Relaxed surfaces of Ba8Na4IBr3O24 (Pm-3m)

Miller indices refer to the conventional cell with roughly a = 8.2 Å. A slab's termination, or an adsorbate's site, needn't be the most stable one. Unless it was free, the lattice is the bulk crystal's, which may come from another functional.

A (210) slab (24 Ba, 9 Br, 3 I, 12 Na and 72 O atoms), relaxed in r2SCAN with the first 50 atoms held:
120
Lattice="8.2305 0 0 0 18.4039 0 0 0 26.6818" pbc="T T F"
O 4.115 13.685 11.344
O 0 4.521 11.42
Na 0 0 11.581
O 2.322 0 11.581
Br 4.115 0 11.581
O 5.908 0 11.581
Br 0 9.202 11.581
O 1.807 9.202 11.581
Na 4.115 9.202 11.581
O 6.423 9.202 11.581
O 0 13.883 11.741
O 4.115 4.719 11.817
O 0 7.598 12.383
O 4.115 16.8 12.383
Ba 2.075 2.753 12.524
Ba 6.156 2.753 12.524
Ba 2.075 11.94 12.493
Ba 6.156 11.94 12.493
O 4.115 7.137 12.613
O 0 16.403 12.581
O 4.115 0.808 13.197
O 0 10.004 13.185
Na 0 5.521 13.421
O 2.322 5.521 13.421
Br 4.115 5.521 13.421
O 5.908 5.521 13.421
I 0 14.723 13.421
O 1.878 14.723 13.421
Na 4.115 14.723 13.421
O 6.352 14.723 13.421
O 4.115 10.234 13.645
O 0 1.038 13.658
O 4.115 3.905 14.229
Ba 2.075 8.289 14.318
Ba 6.156 8.289 14.318
O 0 13.043 14.261
Ba 2.075 17.507 14.349
Ba 6.156 17.507 14.349
O 0 3.444 14.46
O 4.115 12.646 14.46
O 4.115 6.323 15.025
O 0 15.563 15.101
Br 0 1.84 15.262
O 1.807 1.84 15.262
Na 4.115 1.84 15.262
O 6.423 1.84 15.262
Na 0 11.042 15.262
O 2.322 11.042 15.262
Br 4.115 11.042 15.262
O 5.908 11.042 15.262
Na 0 7.049 7.707
Na 4.115 16.118 7.672
Br 4.115 7.437 7.997
O 2.266 7.662 7.978
O 5.964 7.662 7.978
Br 0 16.602 7.989
O 1.859 16.802 7.974
O 6.372 16.802 7.974
O 0 2.6 8.169
O 4.115 11.885 8.25
O 4.115 5.936 8.775
O 0 15.097 8.755
O 0 5.307 8.95
Ba 2.037 0.933 8.998
Ba 6.193 0.933 8.998
Ba 2.102 10.185 9.01
Ba 6.129 10.185 9.01
O 4.115 14.391 8.967
O 4.115 8.488 9.416
O 0 17.661 9.392
I 0 3.633 9.716
Na 4.115 3.861 9.734
Br 4.115 12.83 9.724
Na 0 13.035 9.702
O 1.892 3.591 9.813
O 6.338 3.591 9.813
O 2.299 12.795 9.821
O 5.931 12.795 9.821
O 0 8.428 9.962
O 4.115 17.617 9.954
Ba 1.987 6.415 10.631
Ba 6.243 6.415 10.631
Ba 2.161 15.58 10.592
Ba 6.07 15.58 10.592
O 4.115 1.625 10.745
O 0 1.972 10.684
O 0 10.837 10.745
O 4.115 11.21 10.664
O 0 6.616 15.424
O 4.115 15.858 15.464
O 0 0.209 16.111
O 4.115 9.422 16.107
Ba 2.029 4.596 16.223
Ba 6.202 4.596 16.223
O 0 9.11 16.22
O 4.115 18.291 16.211
Ba 2.117 13.837 16.255
Ba 6.114 13.837 16.255
O 0 2.612 16.893
O 4.115 11.828 16.904
O 2.28 16.705 17.039
O 5.95 16.705 17.039
Na 4.115 7.219 17.069
O 1.906 7.499 17.075
O 6.325 7.499 17.075
Na 0 16.448 17.103
Br 4.115 16.619 17.129
I 0 7.403 17.165
O 4.115 2.713 17.336
O 0 11.933 17.358
Ba 2.187 0.907 17.788
Ba 6.043 0.907 17.788
O 4.115 4.137 17.773
Ba 1.944 10.151 17.802
Ba 6.287 10.151 17.802
O 0 13.367 17.77
O 4.115 15.068 17.843
O 0 5.723 17.889
O 4.115 17.58 18.605
O 0 8.46 18.708

A (211) slab (32 Ba, 12 Br, 4 I, 16 Na and 96 O atoms), relaxed in r2SCAN:
160
Lattice="11.6397 0 0 0 14.2556 0 0 0 29.6495" pbc="T T F"
O 7.739 12.908 7.856
Ba 9.363 10.442 8.101
Br 8.805 14.154 8.057
O 11.614 10.431 8.154
O 0.291 3.627 8.304
Ba 2.72 11.298 8.267
Na 2.745 4.352 8.447
O 4.605 12.734 8.458
O 10.167 13.415 8.67
O 6.907 5.601 9.016
O 10.376 5.89 9.069
O 4.468 5.84 9.22
O 1.393 5.961 9.174
O 1.774 13.611 9.216
Ba 5.186 0.61 9.292
O 8.207 0.746 9.354
O 2.601 0.523 9.617
O 4.674 3.451 9.589
I 0.047 4.776 9.729
Ba 0.155 8.278 9.735
Ba 0.186 1.365 9.813
Na 5.909 11.748 9.813
Na 0.064 11.97 9.834
Br 5.715 4.812 9.892
Ba 5.721 8.19 9.946
O 8.728 8.506 9.919
O 2.949 8.558 9.992
O 10.405 3.621 10.557
O 1.423 3.742 10.646
O 6.855 3.743 10.642
O 7.45 10.541 10.685
O 9.985 10.593 10.727
O 1.679 10.622 10.796
O 4.23 10.57 10.762
Na 8.612 2.438 11.228
Ba 8.826 5.892 11.256
Na 2.938 2.375 11.425
O 5.562 5.676 11.406
O 11.611 5.802 11.382
Br 8.716 9.492 11.409
Ba 2.769 6.016 11.518
Br 2.942 9.535 11.469
O 5.873 13.208 11.532
Ba 2.85 13.04 11.591
Ba 8.771 13.009 11.644
O 11.597 13.185 11.716
O 7.421 8.425 12.112
O 9.979 8.471 12.137
O 4.223 8.449 12.192
O 1.654 8.493 12.186
O 4.529 1.107 12.3
O 1.251 1.022 12.432
O 10.344 1.017 12.392
O 7.227 1.082 12.42
O 8.681 10.507 12.916
O 2.96 10.51 12.979
I 5.844 0.025 13.089
Ba 11.629 3.597 13.091
Na 11.61 7.144 13.128
Ba 0.006 10.664 13.132
Br 11.613 0 13.151
Na 5.819 7.095 13.218
Ba 5.811 10.658 13.16
Ba 5.865 3.575 13.257
O 8.718 3.747 13.314
O 2.946 3.72 13.367
O 4.506 13.187 13.848
O 7.139 13.148 13.881
O 1.237 13.212 13.904
O 10.334 13.214 13.903
O 1.647 5.794 14.123
O 7.453 5.812 14.1
O 9.991 5.818 14.059
O 4.196 5.788 14.152
O 11.607 1.035 14.619
O 5.802 1.076 14.655
Ba 8.768 1.24 14.815
Br 8.742 4.768 14.789
Ba 2.948 8.264 14.835
Ba 8.691 8.262 14.783
Na 2.907 11.905 14.806
Na 8.726 11.854 14.844
Ba 2.871 1.242 14.867
Br 2.922 4.736 14.86
O 11.622 8.428 14.994
O 5.787 8.469 15.031
O 1.633 3.691 15.55
O 7.467 3.709 15.527
O 10.016 3.716 15.498
O 4.171 3.686 15.591
O 4.514 10.545 15.747
O 7.056 10.547 15.746
O 1.319 10.611 15.769
O 10.326 10.573 15.802
O 2.899 5.756 16.336
O 8.766 5.784 16.283
Na -0.001 2.409 16.431
Ba 0.045 5.929 16.392
Na 5.79 2.359 16.521
Br 5.793 9.504 16.498
Ba 5.826 13.095 16.518
Ba 11.631 13.102 16.489
Ba 5.81 5.907 16.558
I 0.024 9.479 16.561
O 8.78 13.249 16.67
O 2.861 13.253 16.733
O 1.407 8.422 17.23
O 7.071 8.481 17.218
O 10.349 8.397 17.349
O 4.524 8.487 17.257
O 4.159 1.032 17.513
O 7.474 1.01 17.463
O 1.601 1.079 17.537
O 10.043 1.054 17.458
O 5.778 10.574 17.934
Ba 2.952 10.75 18.006
Ba 8.589 3.488 18.132
O 0.053 10.551 18.118
Ba 8.67 10.719 18.059
Br 2.896 0.012 18.24
O 11.381 3.827 18.243
Na 8.758 7.129 18.224
Br 8.762 14.224 18.181
O 5.791 3.702 18.267
Ba 3.006 3.611 18.394
Na 2.792 7.066 18.422
O 7.499 13.137 18.854
O 4.166 13.166 18.923
O 10.05 13.189 18.887
O 1.035 5.761 19.008
O 7.243 5.762 19.003
O 1.63 13.219 18.965
O 4.585 5.883 19.092
O 8.769 0.946 19.658
O 2.909 0.998 19.731
Ba 11.541 1.313 19.704
Br 11.535 4.692 19.757
Ba 6.006 8.139 19.836
Na 5.884 11.789 19.816
Na 0.089 12.012 19.836
Ba 5.975 1.226 19.914
I 5.867 4.728 19.92
O 8.421 8.98 20.032
O 10.494 6.052 20.06
O 2.387 8.758 20.295
O 10.288 3.664 20.429
Ba 11.006 8.894 20.357
O 7.594 10.148 20.434
O 7.213 3.542 20.475
O 4.556 3.614 20.58
O 1.088 3.902 20.634
O 4.347 10.345 20.98
Na 8.565 5.151 21.203
O 10.425 11.025 21.192
O 6.111 5.877 21.345
Ba 8.54 12.461 21.382
Ba 3.543 13.318 21.549
O 5.794 13.329 21.496
Br 2.985 9.606 21.592
O 1.92 10.851 21.794

A (111) slab (24 Ba, 9 Br, 3 I, 12 Na and 72 O atoms), relaxed in r2SCAN with the first 44 atoms held:
120
Lattice="11.6397 0 0 5.8198 10.0802 0 0 0 30.0556" pbc="T T F"
Na 0 0 12.652
Na 5.82 0 12.652
Na 2.91 5.04 12.652
Na 8.73 5.04 12.652
Ba 2.886 1.666 13.83
Ba 8.754 1.666 13.83
Ba 5.82 6.748 13.83
O 5.82 1.827 13.943
O 4.492 4.127 13.943
O 7.148 4.127 13.943
Ba 11.64 6.72 13.869
O 11.64 1.885 13.985
O 10.372 4.092 13.992
O 12.908 4.092 13.992
O 8.73 6.936 13.992
O 14.55 6.936 13.992
O 7.452 9.138 13.985
O 9.998 9.132 13.992
O 13.282 9.132 13.992
O 15.827 9.138 13.985
I 5.82 3.36 15.028
Br 11.64 3.36 15.028
Br 8.73 8.4 15.028
Br 14.55 8.4 15.028
O 4.492 2.593 16.112
O 7.148 2.593 16.112
O 10.372 2.628 16.063
O 12.908 2.628 16.063
O 11.64 4.836 16.071
O 5.82 4.894 16.112
O 7.462 7.668 16.063
O 10.008 7.662 16.071
O 13.272 7.662 16.071
O 15.818 7.668 16.063
O 8.73 9.864 16.063
O 14.55 9.864 16.063
Ba 0 0 16.186
Ba 8.754 5.054 16.226
Ba 14.525 5.054 16.226
Ba 11.64 10.052 16.226
Na 2.91 1.68 17.404
Na 8.73 1.68 17.404
Na 5.82 6.72 17.404
Na 11.64 6.72 17.404
Na 11.64 3.296 8.084
Na 5.82 3.36 8.109
O 11.64 5.155 9.148
O 2.906 0.225 9.232
O 8.733 0.225 9.232
O 1.622 2.439 9.2
O 4.201 2.446 9.189
O 7.438 2.446 9.189
O 10.018 2.439 9.2
O 5.82 5.203 9.246
O 10.281 7.497 9.208
O 12.998 7.497 9.208
Ba 5.82 9.958 9.245
Ba 11.64 10.02 9.226
Ba 8.689 5.135 9.28
Ba 14.591 5.135 9.28
O 4.544 7.44 9.292
O 7.096 7.44 9.292
Br 2.907 1.683 10.191
Br 8.733 1.683 10.191
I 11.64 6.717 10.209
Br 5.82 6.715 10.257
O 1.618 0.959 11.284
O 4.194 0.967 11.274
O 7.446 0.967 11.274
O 10.021 0.959 11.284
O 2.909 3.164 11.257
O 8.731 3.164 11.257
O 10.319 5.922 11.326
O 12.961 5.922 11.326
O 4.553 5.959 11.328
O 7.087 5.959 11.328
O 5.82 8.19 11.351
O 11.64 8.24 11.357
Ba 8.714 8.436 11.429
Ba 14.565 8.436 11.429
Ba 5.82 3.34 11.466
Ba 11.64 3.322 11.49
Ba 5.82 3.333 18.646
Ba 11.64 3.357 18.622
Ba 8.75 8.409 18.562
Ba 14.53 8.409 18.562
O 2.913 3.581 18.712
O 8.727 3.581 18.712
O 4.177 5.802 18.727
O 7.463 5.802 18.727
O 10.007 5.804 18.715
O 13.273 5.804 18.715
O 1.339 0.74 18.772
O 4.537 0.713 18.781
O 7.103 0.713 18.781
O 10.3 0.74 18.772
O 5.82 8.529 18.809
O 11.64 8.585 18.782
Br 8.731 5.048 19.797
Br 14.549 5.048 19.797
I 0 0.002 19.913
Br 11.64 10.071 19.862
Ba 11.64 6.596 20.744
O 5.82 1.456 20.83
Ba 2.946 1.817 20.832
Ba 8.694 1.817 20.832
O 4.192 4.32 20.77
O 7.448 4.32 20.77
O 10.007 4.323 20.761
O 13.272 4.323 20.761
O 8.735 6.549 20.797
O 14.545 6.549 20.797
Ba 5.82 6.569 20.776
O 11.64 1.57 20.898
O 10.357 9.31 20.852
O 12.922 9.31 20.852
O 7.169 9.299 20.963
O 16.111 9.299 20.963
Na 8.791 8.363 21.972
Na 14.488 8.363 21.972

A (310) slab (32 Ba, 12 Br, 4 I, 16 Na and 96 O atoms), relaxed in r2SCAN with the first 60 atoms held:
160
Lattice="8.2305 0 0 0 26.0271 0 0 0 26.2377" pbc="T T F"
O 4.115 1.868 11.496
O 4.115 14.886 11.51
O 0 8.629 11.691
O 0 21.723 11.664
O 4.115 8.208 11.831
O 4.115 21.235 11.827
O 0 2.009 11.918
O 0 15.049 11.998
Na 0 6.507 12.398
O 2.322 6.507 12.398
Br 4.115 6.507 12.398
O 5.908 6.507 12.398
Ba 2.075 13.035 12.409
Ba 6.156 13.035 12.409
Na 0 19.52 12.398
O 2.322 19.52 12.398
Br 4.115 19.52 12.398
O 5.908 19.52 12.398
Ba 2.075 26.005 12.387
Ba 6.156 26.005 12.387
O 0 23.991 12.798
O 0 11.005 12.878
O 4.115 4.806 12.965
O 4.115 17.806 12.969
O 0 4.384 13.105
O 0 17.317 13.132
O 4.115 11.145 13.299
O 4.115 24.154 13.286
I 0 2.603 13.699
O 1.878 2.603 13.699
Na 4.115 2.603 13.699
O 6.352 2.603 13.699
Ba 2.075 9.099 13.721
Ba 6.156 9.099 13.721
Br 0 15.616 13.699
O 1.807 15.616 13.699
Na 4.115 15.616 13.699
O 6.423 15.616 13.699
Ba 2.075 22.134 13.678
Ba 6.156 22.134 13.678
O 4.115 7.078 14.112
O 4.115 20.087 14.099
O 0 0.821 14.293
O 0 13.915 14.266
O 4.115 0.4 14.434
O 4.115 13.426 14.429
O 0 20.228 14.52
O 0 7.241 14.601
Ba 2.075 5.227 15.012
Ba 6.156 5.227 15.012
Na 0 11.712 15.001
O 2.322 11.712 15.001
Br 4.115 11.712 15.001
O 5.908 11.712 15.001
Ba 2.075 18.197 14.99
Ba 6.156 18.197 14.99
Na 0 24.726 15.001
O 2.322 24.726 15.001
Br 4.115 24.726 15.001
O 5.908 24.726 15.001
O 0 20.063 7.888
Na 4.115 17.702 8.09
O 4.115 0.466 8.188
Na 4.115 4.764 8.176
O 4.115 13.523 8.186
O 1.86 18.334 8.451
O 6.37 18.334 8.451
Br 0 5.254 8.598
O 1.873 5.416 8.596
O 6.357 5.416 8.596
I 0 18.376 8.608
Ba 2.295 11.613 8.709
Ba 5.936 11.613 8.709
Ba 2.269 24.614 8.739
Ba 5.961 24.614 8.739
O 4.115 9.82 8.896
O 0 16.565 8.937
O 4.115 22.787 8.958
O 4.115 2.863 9.223
O 0 3.667 9.199
O 0 9.788 9.289
O 4.115 15.905 9.258
O 0 22.85 9.385
Na 0 1.418 9.746
Na 0 14.428 9.729
Br 4.115 1.224 9.778
Ba 2.196 7.838 9.847
Ba 6.034 7.838 9.847
Br 4.115 14.254 9.787
Ba 2.132 20.922 9.807
Ba 6.098 20.922 9.807
O 2.306 1.144 9.855
O 5.925 1.144 9.855
O 2.31 14.183 9.87
O 5.921 14.183 9.87
O 0 6.19 10.058
O 0 12.18 10.432
O 0 18.879 10.354
O 4.115 12.532 10.504
O 0 25.126 10.487
O 4.115 25.521 10.513
O 4.115 5.955 10.675
O 4.115 18.966 10.665
Ba 2.164 3.86 11.008
Ba 6.067 3.86 11.008
Ba 2.131 16.843 11.048
Ba 6.1 16.843 11.048
I 0 10.403 11.089
O 1.878 10.412 11.099
O 6.352 10.412 11.099
Br 0 23.421 11.097
O 1.806 23.416 11.104
O 6.425 23.416 11.104
Na 4.115 10.371 11.176
Na 4.115 23.375 11.18
O 0 16.165 15.441
O 0 3.189 15.513
O 0 9.587 15.595
O 4.115 9.998 15.608
O 0 22.65 15.611
O 4.115 22.994 15.599
O 4.115 3.236 15.733
O 4.115 16.206 15.717
O 1.821 7.94 16.23
O 6.409 7.94 16.23
O 1.894 20.952 16.249
O 6.337 20.952 16.249
Br 0 7.842 16.308
Ba 1.997 14.191 16.294
Ba 6.233 14.191 16.294
I 0 20.848 16.323
Ba 2.019 1.24 16.389
Ba 6.211 1.24 16.389
Na 4.115 7.648 16.399
Na 4.115 20.591 16.356
O 4.115 12.284 16.715
O 4.115 25.259 16.74
O 0 6.209 16.842
O 0 19.094 16.848
O 4.115 5.461 17.043
O 4.115 18.404 17.083
O 0 12.321 17.177
O 0 25.203 17.159
Br 4.115 16.694 17.344
Br 4.115 3.756 17.351
Ba 1.846 10.472 17.37
Ba 6.384 10.472 17.37
Ba 1.958 23.447 17.383
Ba 6.273 23.447 17.383
O 2.371 3.82 17.517
O 5.859 3.82 17.517
O 2.36 16.747 17.49
O 5.87 16.747 17.49
Na 0 4.276 17.803
Na 0 17.217 17.83
O 0 0.458 17.907
O 0 8.595 17.904
O 0 21.667 18.003
O 4.115 2.224 18.121
O 4.115 15.166 18.11

A (100) slab (32 Ba, 12 Br, 4 I, 16 Na and 96 O atoms), relaxed in r2SCAN:
160
Lattice="8.2305 0 0 0 16.461 0 0 0 32.261" pbc="T T F"
Na 0 16.216 7.622
Na 4.115 12.543 7.658
O 0 10.621 7.927
O 0 13.999 7.877
Br 4.115 0.053 8.011
O 1.758 12.315 8.044
O 6.473 12.315 8.044
O 2.257 0.194 8.075
O 5.974 0.194 8.075
O 4.115 14.805 8.053
Br 0 12.3 8.2
O 4.115 9.124 8.583
O 4.115 0.445 9.707
O 0 4.206 9.728
O 4.115 8.137 9.711
Ba 2.148 10.154 9.852
Ba 6.083 10.154 9.852
O 0 12.368 9.894
Ba 2.054 14.433 9.897
Ba 6.177 14.433 9.897
Ba 1.937 2.188 10.001
Ba 6.294 2.188 10.001
O 0 0.059 10.125
Ba 1.976 6.058 10.065
Ba 6.255 6.058 10.065
O 0 8.126 10.139
O 4.115 12.349 10.135
O 4.115 4.13 10.198
Br 4.115 12.357 11.944
O 4.115 14.17 11.935
I 0 0.014 12.011
O 1.878 0.035 12.008
Na 4.115 0.043 12.007
O 6.352 0.035 12.008
O 0 1.897 12.037
O 4.115 2.351 12.026
Na 0 4.12 12.048
O 2.32 4.142 12.032
Br 4.115 4.131 12.029
O 5.91 4.142 12.032
O 4.115 5.923 12.006
I 0 8.216 12.03
O 1.877 8.184 12.029
Na 4.115 8.231 12.001
O 6.354 8.184 12.029
O 0 10.08 11.998
O 4.115 10.561 11.974
O 2.329 12.36 11.963
O 5.901 12.36 11.963
O 0 14.601 11.985
O 0 6.332 12.084
Na 0 12.322 12.067
O 4.115 4.14 13.836
O 4.115 12.378 13.774
O 0 -0.001 13.887
O 0 8.246 13.909
Ba 2.074 2.086 14.118
Ba 6.157 2.086 14.118
Ba 2.073 6.17 14.132
Ba 6.158 6.17 14.132
Ba 2.087 10.316 14.053
Ba 6.144 10.316 14.053
Ba 2.089 14.39 14.052
Ba 6.142 14.39 14.052
O 4.115 0.025 14.329
O 4.115 8.232 14.344
O 0 12.35 14.315
O 0 4.121 14.365
Na 0 0.009 16.123
O 2.323 0.014 16.122
Br 4.115 0.014 16.124
O 5.907 0.014 16.122
O 4.115 1.821 16.137
Na 0 8.24 16.138
O 2.323 8.244 16.139
Br 4.115 8.244 16.137
O 5.907 8.244 16.139
O 4.115 10.052 16.124
O 0 10.559 16.106
Br 0 12.351 16.105
O 1.808 12.351 16.103
Na 4.115 12.357 16.096
O 6.422 12.351 16.103
O 0 14.144 16.102
O 4.115 14.667 16.108
O 0 2.329 16.155
Br 0 4.12 16.156
O 1.808 4.121 16.158
Na 4.115 4.127 16.165
O 6.422 4.121 16.158
O 0 5.914 16.159
O 4.115 6.436 16.153
O 4.115 0.002 17.917
O 0 4.119 17.946
O 4.115 8.256 17.932
O 0 12.352 17.896
Ba 2.074 10.317 18.143
Ba 6.157 10.317 18.143
Ba 2.073 14.4 18.129
Ba 6.158 14.4 18.129
Ba 2.087 2.086 18.208
Ba 6.144 2.086 18.208
Ba 2.089 6.159 18.209
Ba 6.142 6.159 18.209
O 0 0.016 18.352
O 0 8.23 18.373
O 4.115 12.371 18.425
O 4.115 4.148 18.487
Na 0 4.092 20.194
O 0 10.128 20.224
O 4.115 10.581 20.235
Na 0 12.351 20.213
O 2.32 12.373 20.229
Br 4.115 12.361 20.232
O 5.91 12.373 20.229
O 0 14.562 20.177
I 0 16.446 20.231
O 1.877 16.415 20.232
O 6.354 16.415 20.232
Na 4.115 0.001 20.26
O 0 1.849 20.263
O 4.115 2.331 20.287
O 2.329 4.129 20.298
Br 4.115 4.127 20.317
O 5.901 4.129 20.298
O 4.115 5.939 20.326
O 0 6.371 20.276
I 0 8.244 20.25
O 1.878 8.265 20.253
Na 4.115 8.274 20.254
O 6.352 8.265 20.253
O 4.115 14.153 20.255
O 4.115 4.118 22.126
O 0 8.29 22.136
O 4.115 12.36 22.063
O 0 16.356 22.122
Ba 1.976 14.288 22.196
Ba 6.255 14.288 22.196
Ba 1.937 10.419 22.26
Ba 6.294 10.419 22.26
Ba 2.148 1.924 22.409
Ba 6.083 1.924 22.409
O 0 4.137 22.366
Ba 2.054 6.203 22.364
Ba 6.177 6.203 22.364
O 0 12.437 22.533
O 4.115 16.367 22.55
O 4.115 8.675 22.553
O 4.115 0.894 23.678
Br 0 4.07 24.061
O 1.758 4.084 24.217
O 6.473 4.084 24.217
O 4.115 6.575 24.208
Br 4.115 8.283 24.249
O 2.257 8.424 24.186
O 5.974 8.424 24.186
O 0 2.39 24.334
O 0 5.769 24.384
Na 4.115 4.312 24.603
Na 0 7.986 24.639
